Relaxed structures from a DFT study of a vacancy of In next to interstitial H in InGaAs2 (P-4m2)

They can include metastable forms and reference structures, such as a clean host or a free molecule. Learned potentials proposed many of the starting structures, and made any amorphous part.

A periodic cell (As128Ga64HIn63, charge -1, net moment 1 μB), relaxed in HSE06:
256
Lattice="-16.6389 0 11.8528 16.6389 0 11.8528 0 16.6389 -11.8528" pbc="T T T"
In 0 16.636 -11.849
As -0.005 14.555 -10.254
Ga 2.077 14.557 -8.887
As -2.082 16.636 -7.523
In -0.004 12.471 -5.929
In 4.162 16.631 -5.922
In 8.319 16.634 -5.921
As 0.018 6.246 -4.324
As -4.152 10.401 -4.322
As 0.018 10.394 -4.324
As 4.19 10.387 -4.318
As 4.167 14.55 -4.327
As -8.32 14.564 -4.323
As -4.161 14.559 -4.331
As 0.001 14.555 -4.334
As 8.319 14.553 -4.334
Ga -2.065 6.242 -2.958
Ga -6.24 10.402 -2.962
Ga -2.066 10.399 -2.96
Ga 2.111 10.389 -2.959
Ga 2.083 14.548 -2.964
Ga -10.4 14.57 -2.959
Ga -6.24 14.57 -2.959
Ga -2.079 14.561 -2.965
Ga 6.248 14.526 -2.947
Ga 10.389 14.526 -2.947
As -2.031 8.321 -1.586
As 2.2 8.321 -1.571
As -6.237 12.485 -1.594
As -2.07 12.482 -1.594
As 2.097 12.473 -1.593
As 6.278 12.451 -1.587
As 2.078 16.63 -1.593
As 6.241 16.62 -1.592
As 10.397 16.62 -1.592
In -4.153 4.153 0
In 0.013 4.161 -0.001
In 4.18 4.175 0.002
In -4.131 8.321 -0.005
In 0.079 8.322 -0.006
In 4.386 8.34 -0.028
In -8.32 12.488 -0.002
In -4.153 12.483 -0.003
In 0.016 12.477 -0.003
In 4.192 12.456 -0.006
In 12.446 12.456 -0.006
In -0.001 16.636 0.004
In 4.16 16.621 0.003
In 8.319 16.59 0.009
In 12.477 16.621 0.003
In 8.319 12.311 0.09
H 8.318 7.465 0.928
As 8.319 10.084 1.442
As -4.156 2.071 1.59
As 0.003 2.082 1.597
As 4.162 2.091 1.596
As -8.32 6.233 1.588
As -4.151 6.239 1.588
As 0.015 6.243 1.593
As 4.184 6.262 1.588
As -12.492 10.402 1.589
As -8.32 10.403 1.588
As -4.149 10.402 1.589
As 0.024 10.398 1.594
As 4.218 10.392 1.605
As 12.419 10.391 1.605
As 4.169 14.542 1.595
As 8.319 14.499 1.585
As 12.468 14.542 1.595
As -12.485 14.566 1.59
As -8.32 14.572 1.591
As -4.155 14.566 1.59
As 0.004 14.555 1.599
As 8.319 6.162 1.694
Ga 2.12 10.392 2.946
Ga 6.372 10.421 2.902
Ga 10.266 10.42 2.902
Ga 14.518 10.392 2.946
Ga -2.081 2.079 2.965
Ga 2.083 2.085 2.968
Ga 6.241 2.088 2.966
Ga -6.236 6.242 2.954
Ga -2.072 6.243 2.959
Ga 6.212 6.247 3.023
Ga 10.426 6.247 3.023
Ga 2.098 6.252 2.955
Ga -10.405 10.4 2.954
Ga -6.235 10.4 2.954
Ga -2.066 10.399 2.957
Ga 6.254 14.547 2.969
Ga 10.384 14.546 2.969
Ga -10.404 14.565 2.957
Ga -6.236 14.565 2.957
Ga -2.079 14.557 2.966
Ga 2.091 14.551 2.961
Ga 14.547 14.551 2.961
As 2.081 0.001 4.334
As -6.235 4.156 4.314
As -2.083 4.164 4.332
As 2.084 4.17 4.332
As -10.403 8.321 4.319
As -6.237 8.321 4.319
As -2.077 8.321 4.327
As 2.088 8.322 4.334
As 6.241 8.348 4.339
As 10.397 8.348 4.339
As -14.557 12.474 4.335
As -10.405 12.484 4.318
As -6.235 12.484 4.318
As -2.084 12.474 4.335
As 2.087 12.47 4.329
As 6.248 12.472 4.334
As 10.39 12.472 4.334
As 14.55 12.469 4.329
As 2.081 16.636 4.33
As 6.241 16.636 4.329
As 10.397 16.636 4.329
As 6.235 4.153 4.36
In -8.32 0 5.927
In -4.164 0 5.925
In -0.002 -0.001 5.926
In -12.471 4.171 5.929
In -8.32 4.151 5.899
In -4.17 4.171 5.929
In -0.002 4.168 5.927
In 4.151 4.156 5.946
In 12.487 4.156 5.946
In -12.479 8.324 5.922
In -8.32 8.324 5.916
In -4.16 8.324 5.923
In 0.003 8.321 5.924
In 4.17 8.324 5.931
In 8.319 8.31 5.928
In 12.468 8.324 5.931
In 16.635 8.321 5.924
In -12.471 12.465 5.935
In -8.32 12.487 5.905
In -4.169 12.465 5.936
In 0.003 12.471 5.924
In 4.17 12.476 5.923
In 8.319 12.487 5.93
In 12.467 12.475 5.923
In -4.164 16.631 5.931
In 8.319 4.158 5.95
As -12.478 2.084 7.518
As -8.32 2.085 7.515
As -4.162 2.084 7.518
As -0.003 2.083 7.52
As 4.156 2.07 7.531
As 8.319 2.071 7.533
As 12.481 2.07 7.531
As -8.319 6.224 7.476
As -0.019 6.246 7.529
As 4.15 6.244 7.532
As 8.319 6.241 7.539
As 12.488 6.244 7.532
As -12.456 6.252 7.524
As -4.183 6.252 7.524
As -8.32 10.416 7.484
As -4.192 10.387 7.535
As -0.019 10.394 7.529
As 4.151 10.401 7.531
As 8.319 10.398 7.524
As -4.169 14.55 7.526
As -0.002 14.555 7.519
As 4.159 14.559 7.522
Ga -14.556 2.089 8.889
Ga -10.397 2.099 8.888
Ga -6.243 2.099 8.888
Ga -2.085 2.089 8.89
Ga 2.074 2.073 8.895
Ga 6.238 2.065 8.901
Ga 10.4 2.065 8.901
Ga 2.064 6.242 8.894
Ga 6.233 6.236 8.899
Ga 10.405 6.236 8.899
Ga -14.528 6.255 8.894
Ga -10.36 6.321 8.894
Ga -6.279 6.323 8.895
Ga -2.112 6.255 8.894
Ga -10.353 10.344 8.916
Ga -6.286 10.342 8.917
Ga -2.112 10.388 8.894
Ga 2.064 10.399 8.892
Ga 6.238 10.402 8.891
Ga -2.085 14.548 8.889
Ga 2.078 14.561 8.888
As -10.403 4.194 10.229
As -6.237 4.194 10.229
As -10.399 0.015 10.259
As -6.241 0.015 10.259
As -2.079 0.005 10.257
As -14.545 4.168 10.259
As -2.095 4.168 10.259
As 2.07 4.157 10.259
As 6.236 4.151 10.263
As 10.402 4.151 10.263
As 14.568 4.157 10.259
As -10.058 8.32 10.32
As -6.587 8.32 10.322
As -2.202 8.321 10.282
As 2.03 8.321 10.266
As 6.226 8.321 10.264
As 10.412 8.321 10.264
As -6.279 12.45 10.265
As -2.098 12.473 10.26
As 2.069 12.482 10.259
As 6.236 12.485 10.259
As -2.079 16.63 10.26
In -8.32 4.182 11.806
In -4.389 8.34 11.823
In -0.08 8.322 11.847
In 4.13 8.321 11.848
In 4.152 12.483 11.849
In -12.481 0.011 11.852
In -8.32 0.022 11.857
In -4.159 0.011 11.852
In 8.319 4.142 11.856
In -4.182 4.175 11.855
In -0.014 4.161 11.852
In 4.152 4.153 11.853
In 8.319 8.318 11.85
In -0.017 12.477 11.85
As -8.32 2.115 13.442
As -4.163 2.091 13.449
As 4.155 2.071 13.443
As 8.319 2.054 13.441
As -0.016 6.243 13.446
As 4.15 6.239 13.441
As -4.185 6.262 13.44
As -0.025 10.398 13.447
As -0.004 2.082 13.45
Ga -6.242 2.088 14.819
Ga -2.084 2.085 14.82
Ga 2.079 2.079 14.818
Ga 6.237 2.072 14.809
Ga 10.4 2.072 14.809
Ga 2.07 6.243 14.811
Ga 6.235 6.242 14.807
Ga -2.1 6.252 14.808
Ga 2.064 10.399 14.81
As -10.398 0.004 16.183
As -6.242 0.004 16.183
As -2.083 0.001 16.186
As -6.236 4.153 16.212
As -2.085 4.17 16.185
As 2.082 4.164 16.185
As 6.234 4.156 16.167
As -2.09 8.322 16.187
As 2.075 8.321 16.18
In 0.001 -0.001 17.779
In 4.163 0 17.778
In 0.001 4.168 17.78
As 0.001 2.083 19.373
Ga -2.075 2.073 20.748
As 2.078 0.005 22.109

A periodic cell (As128Ga64HIn63, charge -2), relaxed in HSE06:
256
Lattice="-16.6389 0 11.8528 16.6389 0 11.8528 0 16.6389 -11.8528" pbc="T T T"
As -0.002 14.556 -10.259
Ga -2.083 14.564 -8.884
In -0.003 8.327 -5.92
In -4.159 12.493 -5.914
In -0.006 12.491 -5.919
As -0.003 6.243 -4.327
As -4.155 10.407 -4.324
As -0.004 10.407 -4.327
As 4.152 10.404 -4.327
As -8.32 14.563 -4.329
As -4.15 14.565 -4.319
As -0.031 14.559 -4.325
As 4.158 14.554 -4.341
As 8.316 14.563 -4.33
Ga 2.076 6.248 -2.959
Ga -2.081 6.253 -2.957
Ga -6.236 10.412 -2.959
Ga 6.236 10.405 -2.965
Ga 2.062 14.522 -2.993
Ga -6.23 14.576 -2.964
Ga 6.232 14.563 -2.96
Ga -2.077 10.441 -2.938
Ga 2.069 10.421 -2.946
Ga -2.097 14.681 -2.875
As -2.081 8.336 -1.593
As 2.076 8.328 -1.591
As -6.226 12.489 -1.592
As -2.053 12.519 -1.588
As 2.037 12.485 -1.569
As 6.23 12.481 -1.592
In 0.001 0 -0.001
In -4.162 4.163 0.001
In -0.002 4.171 0.003
In 4.162 4.163 -0.002
In -8.318 8.319 -0.001
In -4.157 8.335 0.006
In 4.156 8.332 0.005
In 8.321 8.32 -0.001
In -0.004 8.357 0.009
In -8.307 12.484 -0.003
In -4.131 12.512 0.002
In 4.137 12.502 -0.004
In 8.312 12.482 0
In 12.477 12.476 0.001
In -0.023 12.645 0.106
As 0 14.887 1.424
As -4.165 2.08 1.596
As -0.002 2.083 1.594
As 4.165 2.081 1.592
As -8.324 6.239 1.597
As -4.162 6.245 1.595
As 4.16 6.244 1.595
As 8.325 6.239 1.594
As -0.002 6.257 1.592
As -12.479 10.395 1.595
As -8.314 10.401 1.594
As -4.152 10.415 1.595
As -0.002 10.445 1.584
As 4.148 10.413 1.596
As 8.314 10.4 1.597
As 12.477 10.394 1.595
As 4.11 14.548 1.628
As -12.474 14.559 1.592
As -8.302 14.563 1.594
As -4.117 14.588 1.592
As 8.304 14.561 1.596
As 12.474 14.559 1.596
Ga -6.196 14.568 2.94
Ga -1.954 14.569 2.887
Ga 1.927 14.559 2.91
Ga -2.083 2.076 2.969
Ga 2.082 2.081 2.961
Ga -6.242 6.238 2.966
Ga -2.081 6.241 2.967
Ga 2.077 6.242 2.965
Ga 6.243 6.242 2.96
Ga -14.562 10.397 2.965
Ga -10.396 10.397 2.96
Ga -6.228 10.405 2.963
Ga -2.067 10.412 2.97
Ga 2.06 10.411 2.97
Ga 6.227 10.404 2.962
Ga 10.397 10.401 2.966
Ga 14.558 10.398 2.967
Ga -14.557 14.559 2.961
Ga -10.386 14.561 2.955
Ga 6.208 14.561 2.957
Ga 10.388 14.561 2.962
As -2.08 0 4.342
As 2.078 0 4.326
As -6.239 4.158 4.334
As -2.083 4.16 4.331
As 2.075 4.16 4.33
As 6.246 4.16 4.326
As -10.403 8.318 4.333
As -6.237 8.321 4.333
As -2.08 8.321 4.333
As 2.076 8.32 4.332
As 6.236 8.321 4.333
As 10.402 8.319 4.333
As -14.564 12.479 4.33
As -10.393 12.479 4.326
As -6.231 12.488 4.326
As -2.07 12.499 4.314
As 2.069 12.49 4.326
As 6.234 12.482 4.334
As 10.4 12.481 4.334
As 14.555 12.479 4.331
In -4.168 0 5.94
In 0.008 0 5.942
In 4.159 0 5.92
In -4.159 4.146 5.939
In -0.006 4.148 5.934
In -8.323 4.155 5.927
In 4.163 4.164 5.918
In 8.329 4.156 5.922
In -12.485 8.322 5.931
In -8.319 8.318 5.926
In -4.156 8.313 5.934
In -0.003 8.312 5.933
In 4.153 8.317 5.931
In 8.319 8.321 5.926
In 12.483 8.327 5.934
In -12.476 12.476 5.918
In -8.31 12.484 5.922
In -4.14 12.485 5.912
In -0.005 12.473 5.921
In 4.142 12.484 5.919
In 8.315 12.484 5.927
As -12.483 2.077 7.521
As -8.32 2.077 7.524
As -4.15 2.074 7.534
As -0.031 2.08 7.528
As 4.158 2.085 7.512
As 8.316 2.076 7.522
As 12.479 2.077 7.518
As -12.482 6.237 7.522
As -8.319 6.238 7.523
As -4.155 6.233 7.529
As -0.004 6.233 7.526
As 4.152 6.236 7.526
As 8.32 6.237 7.52
As 12.481 6.236 7.518
As -8.319 10.402 7.52
As -4.158 10.404 7.518
As -0.003 10.396 7.526
As 4.156 10.402 7.522
As 8.32 10.401 7.523
As -4.159 14.562 7.518
As -0.003 14.561 7.516
As 4.156 14.562 7.521
Ga -10.402 2.078 8.886
Ga -6.23 2.064 8.889
Ga 2.062 2.117 8.86
Ga 6.232 2.077 8.893
Ga 10.401 2.08 8.885
Ga -10.402 6.24 8.889
Ga -6.236 6.227 8.894
Ga -2.077 6.198 8.915
Ga 2.069 6.219 8.907
Ga 6.236 6.235 8.888
Ga 10.403 6.242 8.888
Ga -6.236 10.397 8.888
Ga -2.081 10.386 8.896
Ga 2.076 10.392 8.894
Ga 6.237 10.399 8.889
Ga -6.237 14.559 8.885
Ga -2.078 14.556 8.885
Ga 2.073 14.557 8.885
Ga 6.237 14.561 8.886
Ga -2.097 1.958 8.978
As 2.15 0 10.176
As -10.378 0 10.262
As -6.176 0 10.276
As 6.201 0 10.272
As 10.389 0 10.259
As -2.053 4.121 10.265
As -14.561 4.163 10.26
As -10.395 4.16 10.259
As -6.226 4.151 10.261
As 2.037 4.155 10.284
As 6.23 4.158 10.261
As 10.395 4.161 10.259
As 14.557 4.165 10.259
As -10.402 8.323 10.259
As -6.237 8.316 10.258
As -2.081 8.303 10.26
As 2.076 8.312 10.261
As 6.237 8.317 10.259
As 10.402 8.323 10.258
As -6.244 12.479 10.259
As -2.082 12.474 10.259
As 2.078 12.476 10.26
As 6.244 12.479 10.259
As -1.761 0 10.423
H 0.863 0 10.971
In -12.467 0 11.847
In -8.273 0 11.842
In -3.985 0 11.78
In 8.3 0 11.848
In 4.137 4.138 11.849
In -8.307 4.155 11.85
In 4.131 0 11.914
In 12.474 0 11.852
In -4.131 4.127 11.855
In 8.312 4.158 11.853
In -4.157 8.304 11.859
In -0.004 8.283 11.861
In 4.156 8.307 11.857
In -0.002 12.469 11.856
In 4.162 12.476 11.851
In -0.023 3.994 11.959
As 0 1.753 13.277
As -8.302 2.077 13.447
As -4.117 2.051 13.445
As 8.304 2.079 13.449
As -4.152 6.224 13.448
As -0.002 6.194 13.437
As 4.148 6.227 13.448
As -0.002 10.383 13.445
As 4.11 2.091 13.481
Ga -1.954 2.07 14.739
Ga -10.386 2.078 14.808
Ga -6.196 2.072 14.793
Ga 1.927 2.08 14.763
Ga 6.208 2.079 14.81
Ga 10.388 2.078 14.814
Ga -6.228 6.235 14.815
Ga -2.067 6.228 14.823
Ga 2.06 6.228 14.822
Ga 6.227 6.235 14.815
As -10.394 0 16.182
As -6.227 0 16.18
As -2.075 0 16.161
As 2.072 0 16.167
As 6.227 0 16.185
As 10.396 0 16.183
As -2.07 4.14 16.167
As 2.069 4.15 16.179
As -6.231 4.151 16.179
As 6.234 4.158 16.187
As -2.08 8.318 16.185
As 2.076 8.319 16.185
In -8.306 0 17.77
In -4.13 0 17.76
In -0.004 0 17.753
In 4.128 0 17.765
In 8.309 0 17.774
In -4.14 4.155 17.765
In -0.005 4.167 17.774
In 4.142 4.155 17.772
As -0.003 2.078 19.369
Ga -2.078 2.083 20.738
Ga 2.073 2.082 20.738
As -2.082 0 22.11
As 2.084 0 22.111

A periodic cell (As128Ga64HIn63, charge -1, net moment 1 μB), relaxed in DD-r2SCAN (8% exact exchange):
256
Lattice="-16.5781 0 11.8196 16.5781 0 11.8196 0 16.5781 -11.8196" pbc="T T T"
As -0.004 14.503 -10.221
Ga 2.07 14.505 -8.861
As -2.074 16.576 -7.504
In -0.004 8.292 -5.911
In -0.004 12.426 -5.911
In 4.148 16.571 -5.905
In 8.288 16.574 -5.904
As 0.017 6.225 -4.307
As 4.175 10.349 -4.301
As -4.136 10.364 -4.305
As 0.018 10.358 -4.307
As -8.29 14.512 -4.306
As -4.145 14.507 -4.314
As 0.001 14.503 -4.318
As 4.152 14.498 -4.311
As 8.288 14.501 -4.317
Ga -6.217 10.365 -2.953
Ga -2.058 10.362 -2.951
Ga -2.072 14.509 -2.956
Ga 2.076 14.496 -2.956
Ga -2.057 6.22 -2.949
Ga 2.104 10.352 -2.95
Ga -10.362 14.518 -2.95
Ga -6.217 14.518 -2.95
Ga 6.226 14.474 -2.938
Ga 10.351 14.473 -2.938
As -2.024 8.291 -1.585
As 2.192 8.291 -1.569
As -6.215 12.441 -1.592
As -2.062 12.438 -1.592
As 2.089 12.429 -1.591
As 6.254 12.406 -1.586
As 2.07 16.571 -1.592
As 6.218 16.56 -1.59
As 10.359 16.56 -1.59
In 0 -0.001 0.005
In -4.138 4.139 0.001
In 0.012 4.147 0
In 4.165 4.162 0.003
In -4.115 8.291 -0.004
In 0.079 8.293 -0.005
In 4.369 8.31 -0.028
In -8.29 12.444 -0.001
In -4.138 12.439 -0.003
In 0.016 12.433 -0.002
In 4.177 12.412 -0.005
In 12.4 12.412 -0.005
In 8.288 16.529 0.01
In 4.145 16.561 0.003
In 12.432 16.561 0.003
In 8.289 12.265 0.089
H 8.288 7.449 0.931
As 8.288 10.05 1.446
As -4.141 2.064 1.59
As 0.003 2.075 1.597
As 4.147 2.084 1.596
As -8.29 6.211 1.587
As -4.136 6.217 1.588
As 0.014 6.221 1.593
As 4.167 6.24 1.588
As -12.446 10.365 1.589
As -8.29 10.366 1.588
As -4.134 10.365 1.589
As 0.023 10.362 1.594
As 4.201 10.354 1.605
As 12.376 10.354 1.604
As 8.288 14.445 1.585
As -12.439 14.514 1.59
As -8.29 14.521 1.591
As -4.14 14.514 1.59
As 0.003 14.503 1.599
As 4.154 14.49 1.595
As 12.423 14.49 1.595
As 8.288 6.146 1.689
Ga -6.213 6.22 2.947
Ga 2.09 6.23 2.948
Ga -10.367 10.363 2.946
Ga -6.212 10.363 2.947
Ga -2.058 10.362 2.949
Ga 2.111 10.355 2.939
Ga 6.346 10.382 2.895
Ga 10.231 10.382 2.895
Ga 14.466 10.355 2.939
Ga -10.366 14.513 2.95
Ga -6.214 14.513 2.95
Ga -2.073 2.073 2.957
Ga 2.075 2.079 2.96
Ga 6.218 2.083 2.958
Ga -2.064 6.221 2.951
Ga 6.189 6.227 3.013
Ga 10.388 6.227 3.012
Ga -2.071 14.505 2.959
Ga 2.083 14.499 2.954
Ga 6.231 14.494 2.961
Ga 10.346 14.494 2.961
Ga 14.494 14.499 2.954
As 2.074 0.002 4.319
As -6.212 4.142 4.299
As -2.075 4.15 4.317
As 6.212 4.141 4.343
As 2.076 4.155 4.317
As -10.364 8.292 4.304
As -6.215 8.292 4.304
As -2.069 8.292 4.312
As 2.08 8.293 4.319
As 6.218 8.319 4.324
As 10.359 8.319 4.324
As -14.503 12.43 4.32
As -10.367 12.44 4.303
As -6.212 12.44 4.303
As -2.076 12.43 4.32
As 2.08 12.425 4.315
As 6.225 12.427 4.319
As 10.352 12.427 4.318
As 14.497 12.425 4.315
As 2.073 16.576 4.315
As 6.218 16.576 4.313
As 10.359 16.576 4.313
In -8.29 0.001 5.911
In -4.149 0.001 5.909
In -0.002 0 5.91
In -8.29 4.137 5.884
In 4.136 4.142 5.929
In 8.288 4.144 5.934
In 12.441 4.142 5.929
In -12.425 4.157 5.913
In -4.154 4.157 5.913
In -0.002 4.154 5.911
In -12.434 8.295 5.907
In -8.29 8.294 5.901
In -4.145 8.295 5.907
In 0.003 8.292 5.909
In 4.154 8.295 5.915
In 8.288 8.281 5.912
In 12.422 8.295 5.915
In -12.425 12.42 5.92
In -8.29 12.442 5.89
In -4.154 12.42 5.92
In 0.002 12.426 5.908
In 4.155 12.431 5.907
In 8.288 12.443 5.914
In 12.422 12.431 5.907
In -4.149 16.571 5.915
As -12.432 2.077 7.501
As -8.29 2.078 7.498
As -4.147 2.077 7.501
As -0.002 2.076 7.503
As 4.142 2.064 7.514
As 8.288 2.065 7.516
As 12.435 2.064 7.514
As -12.411 6.23 7.507
As -8.289 6.202 7.461
As -4.168 6.23 7.507
As -0.019 6.225 7.513
As 4.135 6.222 7.516
As 8.288 6.219 7.522
As 12.442 6.222 7.516
As -4.177 10.349 7.519
As -8.289 10.379 7.469
As -0.019 10.358 7.513
As 4.135 10.364 7.515
As 8.288 10.362 7.507
As -4.153 14.498 7.509
As -0.002 14.503 7.502
As 4.144 14.507 7.505
Ga -14.503 2.082 8.865
Ga -10.36 2.092 8.864
Ga -6.22 2.092 8.864
Ga -2.077 2.082 8.865
Ga 2.067 2.067 8.87
Ga 6.216 2.058 8.877
Ga 10.361 2.058 8.877
Ga 14.51 2.067 8.87
Ga -14.475 6.233 8.87
Ga -2.104 6.233 8.87
Ga 2.056 6.22 8.87
Ga 6.21 6.214 8.875
Ga 10.367 6.214 8.875
Ga -10.324 6.3 8.871
Ga -6.255 6.301 8.872
Ga -10.316 10.304 8.895
Ga -6.263 10.303 8.896
Ga -2.105 10.351 8.87
Ga 2.057 10.362 8.868
Ga 6.215 10.365 8.867
Ga -2.077 14.496 8.864
Ga 2.071 14.509 8.864
As -10.361 0.016 10.227
As -6.218 0.016 10.227
As -2.071 0.006 10.225
As 2.062 4.143 10.227
As 6.213 4.137 10.231
As 10.364 4.137 10.231
As 14.514 4.143 10.228
As -14.492 4.153 10.227
As -10.366 4.179 10.196
As -6.213 4.18 10.196
As -2.087 4.154 10.227
As 2.022 8.291 10.235
As 6.203 8.291 10.232
As 10.374 8.291 10.232
As -6.255 12.405 10.233
As -2.091 12.429 10.228
As 2.061 12.437 10.227
As 6.213 12.441 10.227
As -2.071 16.571 10.228
As -10.025 8.288 10.292
As -6.557 8.288 10.293
As -2.193 8.291 10.25
In -12.435 0.012 11.819
In -8.29 0.025 11.825
In -4.144 0.012 11.819
In -0.001 -0.001 11.824
In -0.014 4.147 11.819
In 4.137 4.139 11.82
In 8.288 4.128 11.823
In -8.289 4.172 11.771
In -4.166 4.162 11.822
In -4.372 8.31 11.79
In -0.08 8.293 11.815
In 4.114 8.291 11.815
In 8.288 8.288 11.818
In -0.017 12.433 11.818
In 4.137 12.439 11.817
As 8.288 2.047 13.407
As -8.29 2.112 13.407
As -4.148 2.084 13.415
As -0.004 2.075 13.417
As 4.14 2.064 13.41
As -4.168 6.241 13.407
As -0.015 6.221 13.412
As 4.135 6.217 13.408
As -0.024 10.362 13.414
Ga -6.219 2.083 14.777
Ga -2.077 2.079 14.779
Ga 2.072 2.073 14.777
Ga 6.215 2.065 14.768
Ga 10.362 2.065 14.768
Ga -2.091 6.23 14.767
Ga 2.063 6.221 14.77
Ga 6.212 6.22 14.766
Ga 2.057 10.362 14.769
As -10.359 0.006 16.134
As -6.22 0.006 16.134
As -2.075 0.002 16.138
As 2.074 4.15 16.136
As 6.211 4.142 16.118
As -2.078 4.155 16.137
As -2.082 8.293 16.139
As 2.068 8.292 16.132
As -6.214 4.141 16.162
In 0.001 0 17.73
In 4.147 0.001 17.728
In 0.001 4.154 17.731
As 0.001 2.076 19.322
As 2.07 0.006 22.044
